Relaxed point defects in GeS (P213)

Each is one defect in a periodic cell, named by the atoms that it adds and removes. Nearby atoms may have rearranged, and its site needn't be the most stable one. Unless it was free, the lattice is the bulk crystal's, which may come from another functional.

N in place of one S atom (Ge32NS31, charge +1), loosely relaxed in r2SCAN+rVV10:
64
Lattice="11.1053 0 0 0 11.1053 0 0 0 11.1053" pbc="T T T"
Ge 0.288 3.099 0.315
Ge 5.107 8.375 0.379
Ge 3.032 0.342 0.467
Ge 2.754 5.889 0.503
S 5.97 10.681 0.467
S 2.804 9.062 0.73
S 2.592 3.498 0.785
S 0.632 0.595 0.907
S 6.175 2.763 2.039
S 10.382 8.166 2.042
Ge 8.019 8.557 2.443
Ge 8.482 3.312 2.459
Ge 10.78 5.832 2.535
Ge 5.903 0.476 2.782
S 3.521 0.681 2.792
S 8.995 0.831 2.82
Ge 5.127 5.97 2.8
S 2.031 6.304 2.783
S 7.542 6.205 2.885
Ge 0.134 1.014 3.073
Ge 2.424 8.692 3.115
Ge 2.795 3.046 3.212
S 4.808 8.281 3.495
N 0.98 2.508 3.702
S 8.417 9.038 4.801
S 8.209 3.485 4.851
S 10.423 6.079 4.906
Ge 8.404 0.326 5.134
S 5.067 5.079 5.091
Ge 10.763 8.429 5.149
Ge 5.9 2.783 5.205
Ge 8.053 5.859 5.254
S 10.851 0.369 5.546
Ge 0.608 2.799 5.594
Ge 2.726 10.806 5.846
Ge 5.258 8.05 5.866
Ge 2.797 5.186 5.986
S 2.896 7.589 6.247
S 5.057 10.435 6.175
S 2.86 2.069 6.309
S 6.243 2.854 7.596
S 10.426 8.356 7.553
Ge 8.616 2.438 8.003
Ge 8.019 8.011 8.005
Ge 10.854 10.648 8.001
Ge 5.884 5.219 8.095
S 2.093 10.387 8.168
S 3.496 4.853 8.281
Ge 0.362 5.053 8.345
S 9.059 4.808 8.41
S 7.657 10.377 8.432
Ge 5.271 10.764 8.546
Ge 2.514 8.018 8.602
Ge 3.133 2.466 8.697
S 0.712 2.765 9.068
S 4.872 8.429 9.071
S 8.212 2.043 10.38
S 8.394 7.583 10.373
S 6.169 4.946 10.468
S 0.466 5.969 10.643
Ge 5.86 2.582 10.735
Ge 8.538 5.202 10.75
Ge 10.68 8.274 10.742
Ge 8.28 10.754 10.733

N in place of one S atom (Ge32NS31, charge -1), relaxed in r2SCAN+rVV10:
64
Lattice="11.1053 0 0 0 11.1053 0 0 0 11.1053" pbc="T T T"
Ge 2.997 0.362 0.314
Ge 0.273 2.984 0.305
Ge 5.078 8.37 0.342
S 6.014 10.648 0.434
Ge 2.733 5.865 0.493
S 0.655 0.655 0.647
S 2.788 9.06 0.67
S 2.559 3.501 0.788
S 6.25 2.717 2.074
S 10.413 8.172 2.065
Ge 8.636 3.098 2.469
Ge 8.051 8.586 2.489
Ge 10.82 5.851 2.582
Ge 5.929 0.414 2.736
S 3.55 0.639 2.658
S 9.105 0.758 2.843
Ge 5.181 5.971 2.797
S 2.07 6.325 2.774
S 7.604 6.227 2.882
Ge 0.465 0.471 3.103
Ge 2.477 8.743 3.078
Ge 2.695 2.932 3.254
S 4.876 8.281 3.471
N 0.936 2.267 3.638
S 8.425 9.057 4.842
S 8.271 3.494 4.861
S 10.474 6.188 4.938
Ge 8.358 0.368 5.09
S 5.099 5.086 5.078
Ge 5.962 2.782 5.202
Ge 8.117 5.878 5.236
Ge 10.774 8.587 5.219
Ge 0.506 2.732 5.441
Ge 2.615 10.857 5.847
Ge 2.811 5.182 5.923
Ge 5.237 8.094 5.859
S 10.611 0.452 5.997
S 2.888 7.609 6.219
S 4.972 10.461 6.162
S 2.829 2.089 6.312
S 6.241 2.886 7.611
S 10.395 8.391 7.612
Ge 8.615 2.499 8.035
Ge 8.017 8.018 8.01
Ge 5.864 5.229 8.109
S 3.476 4.862 8.247
S 2.057 10.43 8.175
Ge 0.344 5.148 8.349
Ge 10.75 10.713 8.258
S 9.031 4.867 8.443
S 7.622 10.4 8.395
Ge 5.228 10.784 8.53
Ge 2.484 8.064 8.572
Ge 3.066 2.488 8.679
S 0.672 2.858 9.003
S 4.854 8.441 9.035
S 8.202 2.061 10.407
S 8.382 7.614 10.394
S 6.15 4.941 10.488
S 0.45 6.007 10.653
Ge 8.307 10.759 10.694
Ge 5.852 2.567 10.799
Ge 8.524 5.227 10.79
Ge 10.689 8.292 10.764

N in place of one S atom (Ge32NS31, atomic moments summing to 0.7 μB), loosely relaxed in r2SCAN+rVV10:
64
Lattice="11.1053 0 0 0 11.1053 0 0 0 11.1053" pbc="T T T"
Ge 3.028 0.361 0.332
Ge 0.275 3.023 0.308
Ge 5.094 8.372 0.358
S 6.004 10.658 0.44
Ge 2.732 5.878 0.493
S 0.652 0.638 0.67
S 2.797 9.076 0.683
S 2.562 3.505 0.801
S 6.261 2.723 2.068
S 10.395 8.189 2.05
Ge 8.62 3.163 2.469
Ge 8.036 8.592 2.488
Ge 10.794 5.866 2.566
Ge 5.925 0.422 2.742
S 3.545 0.669 2.679
S 9.098 0.762 2.841
Ge 5.153 5.992 2.8
S 2.048 6.34 2.775
S 7.571 6.242 2.893
Ge 0.355 0.603 3.013
Ge 2.428 8.735 3.071
Ge 2.742 2.946 3.241
S 4.818 8.312 3.487
N 0.968 2.261 3.658
S 8.428 9.058 4.842
S 8.258 3.491 4.859
S 10.452 6.15 4.931
Ge 8.37 0.354 5.113
S 5.086 5.091 5.079
Ge 5.95 2.79 5.196
Ge 8.089 5.872 5.247
Ge 10.777 8.517 5.202
Ge 0.532 2.69 5.487
S 10.682 0.419 5.896
Ge 5.239 8.093 5.861
Ge 2.65 10.814 5.862
Ge 2.802 5.194 5.951
S 2.893 7.611 6.24
S 4.997 10.464 6.181
S 2.813 2.068 6.303
S 6.245 2.878 7.602
S 10.405 8.393 7.596
Ge 8.611 2.478 8.032
Ge 8.019 8.016 8.005
Ge 5.876 5.228 8.11
S 2.068 10.42 8.187
Ge 10.774 10.704 8.211
S 3.489 4.859 8.262
Ge 0.353 5.119 8.348
S 9.048 4.844 8.436
S 7.63 10.394 8.401
Ge 5.243 10.784 8.547
Ge 2.494 8.053 8.595
Ge 3.091 2.483 8.673
S 0.695 2.829 9.023
S 4.86 8.441 9.057
S 8.203 2.053 10.396
S 8.38 7.603 10.386
S 6.159 4.943 10.488
S 0.449 5.996 10.649
Ge 10.678 8.286 10.743
Ge 8.301 10.756 10.695
Ge 5.858 2.577 10.786
Ge 8.529 5.221 10.779
